Relaxed surfaces of KLi3Si4O10 (C2/m)

Miller indices refer to the conventional cell with roughly a = 5.1 Å, b = 9.1 Å, c = 10.0 Å, beta = 101.8°. A slab's termination, or an adsorbate's site, needn't be the most stable one. Unless it was free, the lattice is the bulk crystal's, which may come from another functional.

A (001) slab (4 K, 12 Li, 40 O and 16 Si atoms), relaxed in r2SCAN+rVV10:
72
Lattice="5.1958 0 0 0.2146 8.872 0 0 0 35.4079" pbc="T T F"
K 3.954 2.176 8.278
O 0.04 0.018 9.373
O 2.685 0.003 9.442
O 1.43 2.187 9.42
O 5.193 4.259 9.449
O 2.647 4.453 9.364
O 4.15 6.614 9.452
Si 1.354 0.681 10.088
Si 1.39 3.695 10.086
Si 3.961 5.136 10.085
Si 4.194 8.101 10.087
O 1.277 0.676 11.66
O 1.453 3.73 11.658
O 3.898 5.1 11.663
O 4.238 8.163 11.665
Li 1.8 2.139 12.743
Li 5.124 4.013 12.74
Li 2.2 5.299 12.735
Li 4.48 6.554 12.732
Li 2.693 8.46 12.733
Li 4.747 0.84 12.75
O 3.017 1.045 13.816
O 0.268 2.412 13.818
O 0.492 5.471 13.812
O 2.948 6.859 13.81
Si 2.937 1.031 15.39
Si 0.318 2.473 15.392
Si 0.419 5.463 15.386
Si 2.997 6.915 15.384
O 1.757 1.986 16.022
O 0.115 3.977 16.022
O 4.423 6.4 16.019
O 2.82 8.42 16.019
O 4.342 1.542 16.093
O 1.815 6.001 16.086
K 2.992 3.946 17.702
K 0.498 8.348 17.706
O 4.128 1.879 19.315
O 1.675 6.292 19.322
O 1.518 1.436 19.386
O 0.67 3.873 19.388
O 4.262 5.894 19.389
O 3.374 8.316 19.386
Si 2.957 0.948 20.016
Si 0.338 2.39 20.018
Si 0.493 5.378 20.024
Si 3.07 6.83 20.022
O 3.007 1.009 21.59
O 0.258 2.376 21.592
O 0.542 5.434 21.598
O 2.998 6.822 21.596
Li 1.475 1.282 22.664
Li 3.724 2.582 22.658
Li 0.796 3.833 22.675
Li 4.206 5.739 22.676
Li 1.29 6.994 22.673
Li 3.561 8.28 22.668
O 1.998 2.745 23.747
O 4.447 4.131 23.743
O 4.787 7.194 23.745
O 2.036 8.564 23.75
Si 1.921 2.741 25.32
Si 4.491 4.192 25.32
Si 4.724 7.157 25.323
Si 2.1 8.599 25.322
O 1.845 1.234 25.988
O 0.59 3.419 25.966
O 3.234 3.403 26.035
O 4.536 5.679 25.956
O 0.842 7.841 26.044
O 3.492 8.034 25.959
K 4.517 1.245 27.13

A (111) slab (3 K, 9 Li, 30 O and 12 Si atoms), relaxed in r2SCAN+rVV10 with the first 18 atoms held:
54
Lattice="5.1958 0 0 -1.7447 11.6733 0 0 0 25.5956" pbc="T T F"
O 3.754 8.454 11.627
Si 2.354 9.327 11.551
Li 3.622 0.668 11.715
O 0.101 4.432 11.868
O -0.04 1.733 12.036
O 1.168 8.291 12.023
O 2.43 10.659 12.39
Si -0.09 3.102 12.815
K 2.42 5.834 12.798
Si -0.266 8.565 12.781
Li -1.05 11.67 12.798
O 2.411 1.009 13.206
O 3.673 3.377 13.573
O -0.315 9.934 13.56
O -0.456 7.235 13.727
Li 1.218 11 13.88
Si 2.487 2.341 14.044
O 1.087 3.213 13.969
Li 0.868 3.549 7.944
O 1.202 11.014 7.856
O 2.289 4.615 8.102
O 1.681 1.874 8.236
O 2.578 7.32 8.446
Li 3.193 3.156 8.522
Si 1.899 0.39 8.64
K -0.133 8.101 8.729
Si 2.323 5.9 9.049
O -1.345 11.378 8.968
Si 2.267 10.971 9.135
O -0.364 3.519 9.395
O 3.029 0.41 9.933
O 0.839 5.902 9.878
O 2.144 9.613 9.949
Li 0.421 2.12 10.205
Si -0.312 4.851 10.308
O 3.425 5.56 10.318
O 1.416 6.107 15.278
Si -0.043 6.817 15.287
Li -0.776 9.548 15.39
O 2.697 2.055 15.647
O 4.001 5.765 15.718
O 1.812 11.258 15.662
O 0.009 8.148 16.201
Si 2.573 0.697 16.46
Si 2.518 5.767 16.547
O 0.99 0.29 16.627
K -0.222 3.567 16.866
Si 2.942 11.278 16.955
Li 1.648 8.512 17.073
O 2.263 4.347 17.15
O 3.16 9.793 17.36
O 2.552 7.053 17.493
O 3.638 0.654 17.739
Li 3.973 8.119 17.651

A (13-1) slab (5 K, 15 Li, 50 O and 20 Si atoms), relaxed in r2SCAN+rVV10 with the first 30 atoms held:
90
Lattice="8.8745 0 0 -2.6875 10.0514 0 0 0 27.6873" pbc="T T F"
Li 4.141 5.701 11.635
Si 5.6 8.386 11.65
O 2.548 6.816 11.797
O 5.613 6.844 11.975
O 0.281 2.401 12.215
O 4.295 2.469 12.202
O 2.143 9.231 12.921
O 6.157 9.3 12.908
O 0.825 4.856 13.148
O 3.89 4.885 13.326
Si 0.838 3.314 13.473
Si 3.83 3.323 13.529
Li 2.297 5.999 13.488
K 6.813 1.031 13.844
Li 5.469 6.056 13.844
O -0.266 9.378 13.834
O 2.33 2.735 13.853
Li -0.233 6.114 14.199
Si -1.766 8.79 14.159
Si 1.226 8.799 14.214
O -1.826 7.228 14.361
O 1.239 7.257 14.539
O 4.781 2.813 14.779
O -0.079 2.881 14.766
O -2.232 9.644 15.485
O 1.783 9.712 15.473
O 5.325 5.268 15.713
O -0.484 5.297 15.89
Si 5.338 3.726 16.037
Li 6.797 6.411 16.052
O 0.622 4.37 7.791
Li 2.142 5.98 7.825
Li 5.147 6.661 7.885
O 2.11 7.943 7.861
O 5.767 8.577 7.868
K 3.701 9.94 8.038
O 3.933 5.033 8.076
Li -0.528 5.776 8.417
O -0.42 8.66 8.695
Si -1.989 8.153 8.897
O 6.78 6.527 8.987
Si 1.056 7.97 9.043
Si 0.801 3.747 9.194
Si 3.839 4.013 9.243
O 4.483 2.424 9.45
O 0.226 2.173 9.575
O 0.805 6.477 9.564
O 2.32 3.809 9.853
O 1.639 8.915 10.343
O -0.307 4.309 10.428
O -2.287 8.792 10.432
O 4.92 4.445 10.536
Li 6.533 5.819 10.616
K 2.285 0.562 10.942
Si -0.562 2.757 10.886
Si 5.168 2.844 10.886
O 6.724 2.418 11.105
Li 1.052 5.758 11.253
O 4.108 8.975 11.304
Si 2.593 8.386 11.56
Si -0.529 3.727 16.128
O 6.83 3.138 16.383
Li 1.011 6.355 16.435
O 4.214 9.694 16.583
K 2.466 1.5 16.745
Si 5.77 9.269 16.802
Si 2.626 9.356 16.801
Li 4.406 6.293 17.072
O 6.019 7.667 17.152
O 0.425 3.198 17.344
O 4.351 3.32 17.256
O 2.371 7.804 17.259
O -0.256 8.304 17.834
O 1.259 5.635 18.123
O 1.838 9.94 18.112
O -2.42 9.689 18.238
Si -1.775 8.1 18.444
Si 1.263 8.366 18.493
Si 1.008 4.143 18.644
O 4.158 5.586 18.7
Si 4.053 3.96 18.79
O 2.484 3.453 18.992
Li 2.592 6.337 19.27
K 7.237 2.173 19.649
O -1.87 7.08 19.612
O 5.171 3.536 19.819
O -0.046 4.17 19.826
Li 5.792 5.452 19.802
Li -0.078 6.133 19.862
O 1.442 7.742 19.896

A (150) slab (7 K, 21 Li, 70 O and 28 Si atoms), relaxed in r2SCAN+rVV10 with the first 45 atoms held:
126
Lattice="10.116 0 0 -2.4665 13.2739 0 0 0 27.3885" pbc="T T F"
Si 4.896 13.103 11.664
O 5.789 11.727 11.772
Si 1.767 0.761 12.003
O 3.316 1.048 12.031
O 7.02 5.363 12.102
Li 3.578 5.49 12.148
O 0.136 5.617 12.195
O 3.84 9.933 12.266
Si 5.39 10.219 12.294
O -1.1 12.527 12.525
Si -0.207 11.152 12.632
O 1.343 11.389 12.795
Li 2.098 13.185 12.89
O 7.762 0.65 13.032
O 0.874 1.747 12.968
K 8.143 7.836 13
Li 4.071 2.486 13.11
O 4.827 4.282 13.205
Si 6.376 4.52 13.368
O 7.269 3.144 13.475
Si 0.78 5.452 13.706
O 2.329 5.739 13.734
O 6.034 10.054 13.806
Li 2.591 10.181 13.852
O -0.851 10.308 13.898
O 5.32 1.35 13.97
Si 6.869 1.636 13.997
O 0.38 3.944 14.228
Si 1.273 2.569 14.336
O 2.823 2.806 14.498
Li 3.578 4.602 14.594
O 6.776 5.341 14.735
O -0.113 6.438 14.671
K 7.156 12.527 14.703
Li 3.085 7.177 14.813
O 3.84 8.973 14.909
Si 5.39 9.211 15.071
O 6.283 7.835 15.179
Si -0.207 10.143 15.41
O 1.343 10.43 15.437
O 7.514 1.471 15.509
Li 4.071 1.598 15.555
O 0.629 1.726 15.601
O 4.333 6.041 15.673
Si 5.883 6.327 15.7
Li 3.82 3.133 7.816
O 5.513 3.825 7.755
K 8.503 7.745 8.003
Li 4.439 0.125 8.145
O 7.721 2.238 8.286
O 2.886 5.088 8.36
Li 4.68 5.262 8.443
O 3.718 13.172 8.444
O 1.172 2.972 8.477
O 6.568 9.329 8.682
O -0.328 9.736 8.737
Si 6.58 3.33 8.799
O 3.345 1.429 8.892
Li 3.255 9.513 9.036
Si 6.997 1.021 9.166
Si 1.738 4.392 9.183
K 7.768 11.393 9.512
Si 2.053 2.064 9.569
O 7.297 4.545 9.639
O 0.544 5.391 9.674
O 4.37 8.219 9.745
Li 3.546 6.564 9.804
O 5.991 2.197 9.901
Si 5.956 8.513 9.867
O 6.855 7.095 10.082
Si 0.304 9.425 10.135
O 1.887 9.696 10.27
O 8.038 0.585 10.367
O 4.878 5.385 10.414
O 1.178 1.01 10.477
O 2.311 3.46 10.479
Li 4.605 1.087 10.615
Si 6.433 5.61 10.569
O -0.035 7.821 10.644
Si 0.801 6.462 10.915
K 9.179 3.134 11.152
O 2.346 6.717 11.159
Li 3.091 8.536 11.201
O -0.548 10.266 11.316
O 6.253 9.194 11.375
Li 2.579 11.098 11.4
O 3.336 12.939 11.483
O -0.697 8.665 15.893
Si 0.041 7.264 16.034
K 8.711 3.977 16.225
Li 2.6 9.243 16.311
O -0.983 11.318 16.267
O 5.617 10.151 16.388
O 1.633 7.34 16.512
Li 2.269 11.725 16.526
O 4.234 12.441 16.564
O 0.99 13.203 16.706
Si 6.861 0.73 16.796
O 5.509 1.699 17.111
Si 1.112 1.71 17.17
O 6.545 6.074 17.21
Li 3.461 5.803 17.36
O -0.429 6.467 17.387
Si -0.181 12.295 17.351
O 2.533 2.543 17.508
Si 4.677 10.976 17.505
O 3.196 10.354 17.64
O 1.083 0.197 17.72
O 0.272 2.846 18.05
O 1.747 5.159 18.007
Si 1.098 6.692 18.076
Li 3.869 1.187 18.176
O 7.531 1.225 18.231
Si 5.948 5.024 18.233
O 6.872 3.745 18.365
Si 6.239 2.192 18.573
Si 1.692 3.597 18.593
O 0.243 11.428 18.604
O 5.521 11.405 18.732
O 4.542 5.124 18.833
Li 1.625 10.016 18.802
O 1.385 7.738 19.164
K 7.77 11.565 19.61
O 5.148 2.128 19.674
O 2.177 3.452 20.049
Li 3.966 3.49 20.228

A (10-1) slab (5 K, 15 Li, 50 O and 20 Si atoms), relaxed in r2SCAN+rVV10 with the first 32 atoms held:
90
Lattice="9.0611 0 0 0 10.4045 0 0 0 27.5598" pbc="T T F"
O 4.531 0.718 12.01
Si 3.053 1.457 12.002
Si 6.008 1.457 12.002
O 2.482 7.6 12.236
O 6.579 7.6 12.236
O 3.125 2.95 12.501
O 5.936 2.95 12.501
O 1.406 5.162 12.632
O 7.655 5.162 12.632
O 2.048 0.512 12.898
O 7.013 0.512 12.898
Si 1.477 6.655 13.131
Si 7.584 6.655 13.131
O 0 7.394 13.124
Li 1.929 3.674 13.78
Li 4.531 3.674 13.78
Li 7.132 3.674 13.78
K 4.531 8.876 13.78
Si 1.477 0.693 14.429
Si 7.584 0.693 14.429
O 0 10.359 14.436
O 2.048 6.836 14.662
O 7.013 6.836 14.662
O 1.406 2.186 14.927
O 7.655 2.186 14.927
O 3.125 4.398 15.059
O 5.936 4.398 15.059
O 2.482 10.152 15.324
O 6.579 10.152 15.324
O 4.531 6.63 15.55
Si 3.053 5.891 15.557
Si 6.008 5.891 15.557
Li 2.245 3.797 7.137
Li 6.816 3.797 7.137
O 2.451 5.375 7.911
O 6.61 5.375 7.911
O 2.198 2.253 8.017
O 6.863 2.253 8.017
K 4.531 0.905 8.602
Li 4.531 5.442 8.725
Si 1.675 5.633 9.278
Si 7.386 5.633 9.278
O 0 5.81 9.339
Si 1.535 2.377 9.447
Si 7.526 2.377 9.447
O 0 1.773 9.607
O 1.869 7.474 9.634
O 7.192 7.474 9.634
O 1.48 3.93 10.006
O 7.582 3.93 10.006
O 3.159 5.667 10.403
O 5.902 5.667 10.403
O 2.455 1.419 10.473
O 6.606 1.419 10.473
O 4.531 7.957 10.597
Si 3.036 7.258 10.722
Si 6.025 7.258 10.722
K 0 9.326 10.726
Li 0 4.565 11.351
Li 2.611 4.316 11.482
Li 6.45 4.316 11.482
Li 2.611 3.032 16.078
Li 6.45 3.032 16.078
Li 0 2.783 16.209
Si 3.036 0.091 16.837
Si 6.025 0.091 16.837
K 0 8.426 16.833
O 4.531 9.796 16.962
O 2.455 5.929 17.087
O 6.606 5.929 17.087
O 3.159 1.681 17.157
O 5.902 1.681 17.157
O 1.48 3.418 17.554
O 7.582 3.418 17.554
O 1.869 10.279 17.926
O 7.192 10.279 17.926
O 0 5.575 17.953
Si 1.535 4.971 18.113
Si 7.526 4.971 18.113
O 0 1.538 18.221
Si 1.675 1.715 18.282
Si 7.386 1.715 18.282
Li 4.531 1.906 18.835
K 4.531 6.443 18.958
O 2.198 5.095 19.543
O 6.863 5.095 19.543
O 2.451 1.973 19.649
O 6.61 1.973 19.649
Li 2.245 3.551 20.423
Li 6.816 3.551 20.423

A (10-1) slab (8 K, 24 Li, 80 O and 32 Si atoms), relaxed in r2SCAN+rVV10 with the first 22 atoms held:
144
Lattice="9.0611 0 0 0 10.4045 0 0 0 34.8384" pbc="T T F"
Li 0 2.91 16.206
Li 2.601 2.91 16.206
Li 6.46 2.91 16.206
K 0 8.112 16.206
O 4.531 9.595 16.862
Si 3.053 10.333 16.855
Si 6.008 10.333 16.855
O 2.482 6.072 17.088
O 6.579 6.072 17.088
O 3.125 1.422 17.354
O 5.936 1.422 17.354
O 1.406 3.634 17.485
O 7.655 3.634 17.485
O 2.048 9.388 17.75
O 7.013 9.388 17.75
Si 1.477 5.127 17.984
Si 7.584 5.127 17.984
O 0 5.865 17.976
Li 1.929 2.146 18.632
Li 4.531 2.146 18.632
Li 7.132 2.146 18.632
K 4.531 7.348 18.632
Li 2.29 3.814 7.109
Li 6.771 3.814 7.109
O 2.473 5.373 7.914
O 6.588 5.373 7.914
O 2.231 2.288 8.015
O 6.83 2.288 8.015
K 4.531 0.914 8.674
Li 4.531 5.421 8.735
Si 1.672 5.621 9.27
Si 7.389 5.621 9.27
O 0 5.803 9.26
Si 1.529 2.413 9.425
Si 7.532 2.413 9.425
O 0 1.798 9.533
O 1.858 7.445 9.65
O 7.203 7.445 9.65
O 1.467 3.95 10.018
O 7.594 3.95 10.018
O 3.169 5.64 10.406
O 5.892 5.64 10.406
O 2.409 1.467 10.482
O 6.652 1.467 10.482
O 4.531 7.945 10.532
K 0 9.315 10.602
Si 3.053 7.229 10.71
Si 6.009 7.229 10.71
Li 0 4.566 11.395
Li 2.63 4.297 11.534
Li 6.431 4.297 11.534
O 4.531 0.75 11.872
Si 3.038 1.466 11.989
Si 6.023 1.466 11.989
O 2.548 7.575 12.233
O 6.513 7.575 12.233
O 3.135 2.913 12.614
O 5.926 2.913 12.614
O 1.401 5.172 12.656
O 7.66 5.172 12.656
O 2.09 0.47 12.888
O 6.971 0.47 12.888
Si 1.48 6.677 13.133
Si 7.581 6.677 13.133
O 0 7.411 13.081
Li 1.913 3.66 13.839
Li 7.149 3.66 13.839
K 4.531 8.937 13.784
Li 4.531 3.636 13.855
Si 1.479 0.671 14.405
Si 7.582 0.671 14.405
O 0 10.345 14.426
O 2.04 6.855 14.665
O 7.021 6.855 14.665
O 1.406 2.162 14.921
O 7.655 2.162 14.921
O 3.12 4.411 15.07
O 5.941 4.411 15.07
O 2.481 10.143 15.327
O 6.58 10.143 15.327
O 4.531 6.644 15.541
Si 3.052 5.907 15.559
Si 6.009 5.907 15.559
O 0 8.817 19.297
Si 1.479 9.553 19.279
Si 7.582 9.553 19.279
O 2.05 5.317 19.512
O 7.011 5.317 19.512
O 1.41 0.645 19.768
O 7.651 0.645 19.768
O 3.124 2.893 19.917
O 5.937 2.893 19.917
O 2.491 8.606 20.173
O 6.57 8.606 20.173
Si 3.052 4.385 20.434
Si 6.009 4.385 20.434
O 4.531 5.115 20.412
Li 0 1.419 20.983
Li 2.618 1.395 20.999
Li 6.443 1.395 20.999
K 0 6.524 21.055
Si 3.051 8.783 21.705
Si 6.01 8.783 21.705
O 4.531 8.049 21.758
O 2.441 4.586 21.951
O 6.62 4.586 21.951
O 1.395 2.143 22.224
O 7.666 2.143 22.224
O 3.129 10.288 22.182
O 5.932 10.288 22.182
O 1.983 7.886 22.605
O 7.078 7.886 22.605
Si 1.492 3.589 22.849
Si 7.569 3.589 22.849
O 0 4.306 22.966
Li 1.9 0.758 23.304
Li 7.161 0.758 23.304
Li 4.531 0.489 23.444
Si 1.478 8.232 24.128
Si 7.583 8.232 24.128
K 4.531 6.145 24.237
O 0 7.516 24.306
O 2.122 3.589 24.357
O 6.939 3.589 24.357
O 1.361 9.82 24.433
O 7.7 9.82 24.433
O 3.063 1.105 24.82
O 5.998 1.105 24.82
O 2.672 8.016 25.188
O 6.389 8.016 25.188
O 4.531 3.257 25.306
Si 3.001 2.643 25.413
Si 6.06 2.643 25.413
O 4.531 9.657 25.578
Si 2.858 9.839 25.568
Si 6.203 9.839 25.568
Li 0 10.039 26.103
K 0 4.141 26.165
O 2.299 2.768 26.824
O 6.762 2.768 26.824
O 2.058 10.088 26.924
O 7.004 10.088 26.924
Li 2.241 1.242 27.729
Li 6.82 1.242 27.729

A (011) slab (4 K, 12 Li, 40 O and 16 Si atoms), relaxed in r2SCAN+rVV10 with the first 34 atoms held:
72
Lattice="5.0873 0 0 1.9618 13.4383 0 0 0 30.3427" pbc="T T F"
O 2.565 1.132 12.139
O 3.633 8.732 12.205
Si 5.136 3.405 12.294
O 6.177 9.025 12.526
Si 2.495 9.877 12.521
O 4.907 4.92 12.912
Li 4.106 0.691 13.25
O 5.108 2.291 13.409
O 2.523 12.983 13.588
Li 1.563 1.145 13.747
O 2.724 10.354 14.085
Si 5.136 5.398 14.477
O 1.454 6.249 14.471
Si 2.495 11.869 14.703
O 3.998 6.542 14.792
O 3.104 0.704 14.858
Li 4.106 2.445 15.171
K 5.087 9.164 15.171
O 5.108 4.187 15.485
Si 2.592 6.46 15.64
O 6.177 11.787 15.55
O 3.633 12.08 15.871
Si 5.039 12.931 15.866
O 2.363 7.975 16.258
Li 1.563 3.746 16.596
O 2.565 5.346 16.754
O 3.104 2.599 16.934
Li 4.106 4.199 17.092
O 5.268 13.409 17.431
Si 2.592 8.452 17.822
O 3.998 9.304 17.817
Si 3.077 1.485 18.048
O 1.454 9.597 18.138
O 0.561 3.759 18.204
O 1.579 0.297 7.647
O 2.327 11.262 8.427
Si 2.484 12.801 8.566
O 4.169 0.156 8.757
Si 2.606 0.538 8.92
O 2.492 2.03 9.533
K 5.225 5.116 9.474
Li 6.485 10.599 9.879
Li 3.693 10.83 9.855
O 3.607 13.009 9.876
O 5.029 9.69 10.184
O 5.258 7.08 10.907
Si 2.608 2.372 11.145
O 3.98 3.272 11.15
Si 5.051 8.596 11.342
O 1.44 3.502 11.421
O 2.533 11.024 11.418
Li 3.28 12.773 11.832
K 2.56 6.373 12.042
Li 1.769 5.441 18.497
K 2.551 12.215 18.52
O 1.66 1.399 18.862
O 2.569 7.298 18.911
Si 5.124 9.702 18.958
O 4.224 1.651 19.178
Si 0.511 2.508 19.194
O 4.871 11.116 19.638
O 5.148 8.645 20.206
Li 3.793 7.487 20.337
O 1.463 5.391 20.473
Li 1.454 7.471 20.451
O 0.64 2.916 20.793
Li 4.869 10.225 21.231
Si 5.601 4.38 21.415
O 4.045 4.814 21.575
Si 2.594 5.571 21.782
O 2.785 7.123 21.873
O 1.533 4.661 22.697

A (24-1) slab (7 K, 21 Li, 70 O and 28 Si atoms), relaxed in r2SCAN+rVV10 with the first 51 atoms held:
126
Lattice="11.803 0 0 4.441 11.4642 0 0 0 27.21" pbc="T T F"
Si 11.988 4.522 11.691
O 13.35 5.315 11.665
Li 5.084 1.804 11.755
Si 8.135 1.961 11.807
O 7.847 3.581 11.788
O 6.829 1.09 11.94
O 6.853 11.362 11.899
Li 3.373 4.487 12.006
O 11.719 7.884 12.072
O 4.333 9.076 12.113
O 10.701 5.393 12.224
Si 10.413 7.013 12.205
O 5.198 3.659 12.347
Si 6.56 4.452 12.321
Li 13.464 7.17 12.257
O 12.053 3.192 12.668
K 6.948 8.17 12.851
O 9.205 1.684 13.034
Si 2.896 0.424 13.381
O 4.257 1.217 13.355
Li 12.235 9.17 13.446
Si 15.286 9.327 13.497
O 14.998 10.947 13.479
O 9.563 7.264 13.59
O 13.98 8.456 13.63
Li 6.083 0.389 13.696
O 2.626 3.786 13.763
O 7.043 4.978 13.803
O 1.608 1.295 13.914
Si 1.32 2.914 13.896
Li 4.371 3.072 13.947
Si 9.27 0.354 14.012
O 12.349 11.025 14.037
O 7.401 10.558 14.359
K 9.658 4.072 14.542
O 4.553 9.05 14.724
O 11.408 8.583 15.046
Li 3.142 5.072 15.136
Si 10.047 7.79 15.071
Si 6.193 5.229 15.187
O 5.905 6.849 15.169
O 12.273 3.166 15.28
O 4.887 4.358 15.321
Li 13.234 7.755 15.387
O 9.753 0.88 15.493
O 9.777 11.152 15.453
O 8.759 8.661 15.604
Si 8.471 10.281 15.586
Li 11.522 10.438 15.638
O 3.256 6.927 15.728
Si 4.618 7.72 15.702
K 6.342 8.024 7.844
O 13.457 8.986 8.037
Li 5.784 1.989 8.137
O 4.028 2.517 8.136
Li 11.587 9.33 8.135
Li 3.948 4.534 8.15
O 9.72 0.204 8.265
O 8.749 7.792 8.505
O 2.098 5.355 8.573
O 5.657 5.433 8.647
O 7.075 0.915 8.771
Li 13.799 7.214 8.763
Si 14.164 10.115 8.894
O 2.237 0.557 9.322
Si 8.531 0.666 9.323
Si 3.248 1.923 9.364
K 8.568 5.248 9.496
O 3.835 9.814 9.555
O 10.603 9.428 9.706
Si 9.244 8.56 9.784
Si 1.993 4.68 10.005
O 12.056 4.169 10.113
Si 5.169 5.903 10.084
O 5.016 7.564 10.107
O 13.1 10.639 10.113
O 4.328 0.92 10.302
O 2.537 3.074 10.26
O 8.038 9.697 10.254
Li 10.665 11.358 10.267
O 9.02 1.775 10.411
O 3.728 5.283 10.47
Si 7.576 11.213 10.461
O 14.161 7.948 10.596
Si 3.828 8.543 10.641
Li 12.299 8.933 10.671
O 9.329 7.435 11.033
K 11.645 0.892 11.242
O 6.354 5.703 11.257
O 10.291 6.501 16.062
O 7.309 4.77 16.313
Li 4.292 3.219 16.692
O 2.446 4.314 16.736
Si 12.783 3.709 16.779
O 12.908 6.938 16.881
K 4.901 11.032 16.863
Si 9.035 1.05 16.952
O 7.558 10.447 16.955
Li 5.953 0.736 17.098
O 14.039 9.184 17.087
O 12.279 11.338 17.06
O 3.507 1.527 17.2
O 8.61 2.576 17.151
O 5.984 2.573 17.274
O 11.607 4.701 17.297
Si 11.45 6.347 17.298
O 4.527 8.129 17.258
Si 14.563 7.568 17.377
Si 7.232 3.541 17.486
O 1.056 2.437 17.841
Si 3.661 0.078 18.048
Si 13.318 10.318 18.014
O 9.912 0.201 18.072
K 8.29 6.532 18.435
Si 2.553 2.14 18.462
O 9.547 11.176 18.544
Li 2.84 5.035 18.624
O 10.943 7.009 18.641
O 2.698 6.915 18.814
O 7.165 4.21 18.909
O 2.517 0.592 19.129
O 3.364 3.282 19.201
Li 5.391 3.288 19.181
O 12.556 9.7 19.23
Li 10.735 9.991 19.217
Li 12.652 7.703 19.32

A (11-1) slab (3 K, 9 Li, 30 O and 12 Si atoms), relaxed in r2SCAN+rVV10 with the first 20 atoms held:
54
Lattice="5.1958 0 0 -1.5301 10.2914 0 0 0 28.644" pbc="T T F"
Si 2.616 10.207 12.058
Si 1.479 4.783 12.309
O 2.712 0.658 12.373
O 2.665 8.705 12.531
O 0.126 0.837 12.762
Li 1.132 7.745 13.094
Si 1.527 0.299 13.453
O 1.289 4.571 13.927
O -0.08 9.07 13.858
K 4.165 2.937 14.322
Li 3.4 8.082 14.322
O 1.846 1.302 14.717
O 1.684 7.095 14.786
Si 1.608 5.574 15.191
Li 0.473 8.42 15.55
O 3.008 5.036 15.882
O -1.061 7.46 16.113
Si 1.655 1.091 16.335
O 0.422 5.215 16.271
Si 4.184 5.958 16.586
O -0.197 7.387 8.053
O 3.577 9.725 8.06
Si -0.254 8.912 8.15
O 0.966 9.885 8.485
Li 3.509 6.444 8.853
Si 2.397 9.379 9.194
O 2.312 7.845 9.525
O 3.852 3.333 9.579
K 1.506 2.14 10.032
Li 0.674 6.661 10.184
O 4.309 0.069 10.414
O 4.153 5.895 10.458
Si 4.081 4.306 10.79
Li 2.973 7.185 11.317
O 0.289 3.905 11.621
O 1.423 6.304 11.861
O 2.908 4.075 11.971
O 0.226 1.799 16.673
O 0.181 9.861 16.783
O 2.845 1.969 17.023
Li 3.827 8.98 17.327
Si 4.249 1.568 17.854
O 4.021 5.804 18.23
O 2.647 10.27 18.186
Li 0.931 9.504 18.46
K 1.628 3.734 18.612
O 4.478 2.541 19.066
O -0.708 8.32 19.119
Si -0.793 6.786 19.45
Li 3.291 9.721 19.791
O 0.638 6.279 20.159
Si 1.858 7.253 20.494
O 3.223 6.44 20.584
O 1.801 8.778 20.591
